Relaxed structures: R-3m Ba3V2O8(0001) on Fm-3m Rb2O(111)

3 cells of Ba3V2O8(0001) on 4 of Rb2O(111), with [1-100] along [10-1]; the film is strained by −4.8% and −4.8% in the plane and +4.0% along its normal. The learned potential PET-MAD placed the film on the substrate, for up to three pairs of terminations. DFT then relaxed up to 6 Å on each side of the interface, with the rest of the substrate held and the rest of the film rigid, and the same atoms of each slab alone.

The interface (27 Ba, 92 O, 40 Rb and 18 V atoms), relaxed in r2SCAN+rVV10:
177
Lattice="9.4834 0 0 -4.7417 8.2129 0 0 0 53.76" pbc="T T F"
Rb 2.376 1.365 6.603
Rb 7.118 1.365 6.603
Rb 0.005 5.471 6.603
Rb 4.747 5.471 6.603
O -0.007 2.737 7.772
O 4.735 2.737 7.772
O -2.378 6.844 7.772
O 2.364 6.844 7.772
Rb -2.368 4.105 8.719
Rb 2.374 4.105 8.719
Rb -4.739 8.211 8.719
Rb 0.003 8.211 8.719
Rb 0 2.737 10.685
Rb 4.742 2.737 10.685
Rb -2.371 6.843 10.685
Rb 2.371 6.843 10.685
O 0 0 11.666
O 4.742 0 11.666
O -2.371 4.106 11.666
O 2.371 4.106 11.666
Rb 2.371 1.369 12.634
Rb 7.113 1.369 12.634
Rb 0 5.475 12.634
Rb 4.742 5.475 12.634
Rb 0 0 14.57
Rb 4.742 0 14.57
Rb -2.371 4.106 14.57
Rb 2.371 4.106 14.57
O 2.371 1.369 15.538
O 7.113 1.369 15.538
O 0 5.475 15.538
O 4.742 5.475 15.538
Rb 0 2.738 16.506
Rb 4.742 2.738 16.506
Rb -2.371 6.844 16.506
Rb 2.371 6.844 16.506
Rb 2.371 1.369 18.441
Rb 7.113 1.369 18.441
Rb 0 5.475 18.441
Rb 4.742 5.475 18.441
O 0 2.738 19.409
O 4.742 2.738 19.409
O -2.371 6.844 19.409
O 2.371 6.844 19.409
Rb 2.372 4.106 20.279
Rb 0.149 0.068 20.48
Rb 6.975 4.203 20.484
Rb -0.014 8.05 20.472
Rb 4.24 2.438 22.491
Rb 0 3.311 22.494
Rb 2.862 6.559 22.493
O 2.374 4.104 23.068
Rb -2.381 6.835 24.307
O -1.61 4.1 24.446
O 4.345 0.661 24.452
O 4.348 7.544 24.45
Rb 7.105 1.366 24.747
Rb 1.105 1.629 25.109
Rb 5.125 4.245 25.105
Rb 0.854 6.433 25.11
Ba 3.994 1.299 26.882
Ba -0.883 4.092 26.88
Ba 3.976 6.918 26.881
O 6.347 0.007 27.438
O 8.659 1.388 27.44
O 6.307 2.701 27.44
O 6.295 5.505 27.42
O -0.818 6.808 27.422
O -3.131 8.209 27.423
O 1.572 2.749 27.497
O 3.932 4.096 27.499
O 1.585 5.465 27.498
V 7.104 1.365 28.129
V 2.362 4.103 28.138
V -2.379 6.84 28.092
O 3.955 1.342 29.571
O -0.824 4.102 29.571
O 3.956 6.861 29.571
Ba 0.796 1.367 29.691
Ba 5.516 4.115 29.691
Ba 0.776 6.828 29.691
O 7.103 1.364 29.835
O -2.38 6.838 29.803
O 2.361 4.102 29.853
V 3.945 1.363 31.279
V -0.801 4.102 31.279
V 3.943 6.843 31.279
O 2.381 1.419 31.925
O -0.065 2.723 31.926
O 4.771 2.691 31.926
O -2.361 4.157 31.925
O 0.029 5.428 31.926
O 4.677 5.46 31.926
O 2.381 6.894 31.925
O -4.713 8.166 31.926
O -0.065 8.198 31.926
Ba 7.104 1.366 32.524
Ba 2.362 4.104 32.524
Ba -2.38 6.841 32.524
Ba 0.78 1.366 34.243
Ba 5.522 4.103 34.243
Ba 0.78 6.841 34.243
O 3.115 0.039 34.842
O 7.951 0.008 34.84
O 5.505 1.309 34.84
O 3.209 2.745 34.84
O 7.856 2.777 34.842
O 0.763 4.047 34.84
O -1.533 5.483 34.84
O 3.115 5.514 34.842
O 5.505 6.785 34.84
V 3.943 1.365 35.494
V -0.799 4.103 35.494
V 3.943 6.841 35.494
O 0.781 1.366 36.931
O 5.523 4.103 36.931
O 0.781 6.841 36.931
Ba 7.103 1.365 37.073
Ba 2.361 4.103 37.073
Ba -2.38 6.841 37.073
O 3.942 1.367 37.214
O -0.8 4.104 37.214
O 3.941 6.842 37.214
V 0.782 1.365 38.65
V 5.523 4.102 38.65
V 0.782 6.84 38.65
O -0.78 1.419 39.303
O 1.609 2.691 39.304
O 6.258 2.723 39.304
O 3.962 4.157 39.303
O -3.132 5.428 39.304
O 1.516 5.46 39.304
O -0.78 6.894 39.303
O -3.226 8.198 39.304
O 1.609 8.166 39.304
Ba 3.943 1.366 39.902
Ba -0.799 4.104 39.902
Ba 3.943 6.841 39.902
Ba 7.103 1.366 41.621
Ba 2.361 4.103 41.621
Ba -2.381 6.841 41.621
O 4.79 0.008 42.218
O 9.437 0.039 42.22
O 2.344 1.309 42.219
O 0.048 2.745 42.218
O 4.695 2.777 42.22
O 7.086 4.047 42.219
O -0.046 5.514 42.22
O 4.79 5.483 42.218
O 2.344 6.785 42.219
V 0.782 1.366 42.863
V 5.523 4.103 42.863
V 0.782 6.841 42.863
O 7.106 1.354 44.262
O 2.364 4.092 44.262
O -2.378 6.83 44.262
Ba 3.942 1.368 44.458
Ba -0.8 4.106 44.458
Ba 3.942 6.844 44.458
O 0.78 1.362 44.584
O 5.521 4.1 44.584
O 0.78 6.838 44.584
V 7.105 1.363 45.983
V 2.363 4.1 45.983
V -2.378 6.838 45.983
O 5.539 1.384 46.621
O 3.128 2.736 46.628
O 7.902 2.711 46.621
O 0.797 4.122 46.621
O 3.161 5.449 46.621
O -1.614 5.473 46.628
O -3.945 6.859 46.621
O -1.581 8.187 46.621
O 3.128 8.211 46.628
Ba 0.783 1.364 47.146
Ba 5.524 4.102 47.146
Ba 0.783 6.839 47.146

The strained slab of R-3m Ba3V2O8(0001) alone (27 Ba, 72 O and 18 V atoms), relaxed in r2SCAN+rVV10:
117
Lattice="9.4834 0 0 -4.7417 8.2129 0 0 0 33.6" pbc="T T F"
Ba 3.945 1.367 6.737
Ba -0.797 4.104 6.737
Ba 3.945 6.841 6.736
O 6.324 0.01 7.227
O 8.673 1.366 7.233
O 1.582 2.747 7.229
O 6.323 2.722 7.232
O 3.931 4.104 7.234
O -3.16 5.485 7.227
O 1.581 5.46 7.231
O -0.811 6.841 7.233
O -3.161 8.198 7.23
V 7.106 1.365 7.877
V 2.364 4.103 7.878
V -2.378 6.841 7.877
O 3.943 1.364 9.287
O -0.8 4.101 9.287
O 3.943 6.839 9.287
Ba 0.785 1.367 9.419
Ba 5.527 4.107 9.419
Ba 0.785 6.844 9.419
O 7.102 1.36 9.597
O 2.359 4.1 9.598
O -2.383 6.838 9.597
V 3.945 1.367 11.009
V -0.797 4.104 11.009
V 3.945 6.842 11.009
O 2.383 1.421 11.654
O -0.063 2.724 11.655
O 4.772 2.692 11.655
O -2.359 4.158 11.654
O 0.03 5.43 11.655
O 4.679 5.462 11.655
O 2.383 6.896 11.654
O -4.711 8.168 11.655
O -0.063 8.2 11.655
Ba 7.105 1.368 12.253
Ba 2.364 4.106 12.253
Ba -2.378 6.843 12.253
Ba 0.782 1.368 13.972
Ba 5.524 4.105 13.972
Ba 0.782 6.843 13.972
O 3.116 0.041 14.571
O 7.952 0.009 14.569
O 5.507 1.311 14.57
O 3.211 2.747 14.569
O 7.858 2.778 14.571
O 0.765 4.049 14.57
O -1.531 5.485 14.569
O 3.116 5.516 14.571
O 5.507 6.786 14.57
V 3.944 1.367 15.224
V -0.798 4.105 15.224
V 3.944 6.842 15.224
O 0.783 1.367 16.66
O 5.524 4.105 16.66
O 0.783 6.843 16.66
Ba 7.105 1.367 16.802
Ba 2.363 4.105 16.802
Ba -2.379 6.843 16.802
O 3.943 1.369 16.943
O -0.799 4.106 16.943
O 3.943 6.844 16.943
V 0.783 1.366 18.379
V 5.525 4.104 18.379
V 0.783 6.842 18.379
O -0.778 1.421 19.033
O 1.611 2.692 19.033
O 6.259 2.724 19.033
O 3.963 4.158 19.033
O -3.131 5.43 19.033
O 1.518 5.462 19.033
O -0.778 6.896 19.033
O -3.224 8.2 19.033
O 1.611 8.168 19.033
Ba 3.944 1.368 19.632
Ba -0.797 4.106 19.632
Ba 3.944 6.843 19.632
Ba 7.104 1.368 21.35
Ba 2.362 4.105 21.35
Ba -2.379 6.843 21.35
O 4.791 0.009 21.948
O 9.438 0.041 21.949
O 2.346 1.311 21.948
O 0.05 2.747 21.948
O 4.697 2.778 21.949
O 7.087 4.049 21.948
O -0.045 5.516 21.949
O 4.791 5.485 21.948
O 2.346 6.786 21.948
V 0.783 1.367 22.593
V 5.525 4.105 22.593
V 0.783 6.843 22.593
O 7.107 1.356 23.992
O 2.366 4.094 23.992
O -2.376 6.831 23.992
Ba 3.944 1.37 24.187
Ba -0.798 4.108 24.187
Ba 3.944 6.845 24.187
O 0.781 1.364 24.314
O 5.523 4.102 24.314
O 0.781 6.839 24.314
V 7.107 1.364 25.712
V 2.365 4.102 25.712
V -2.377 6.84 25.712
O 7.871 0 26.357
O 5.54 1.386 26.351
O 3.129 2.737 26.357
O 7.904 2.713 26.35
O 0.799 4.124 26.351
O -1.612 5.475 26.357
O 3.162 5.451 26.35
O -3.943 6.861 26.351
O -1.579 8.188 26.35
Ba 0.784 1.366 26.875
Ba 5.526 4.103 26.875
Ba 0.784 6.841 26.875
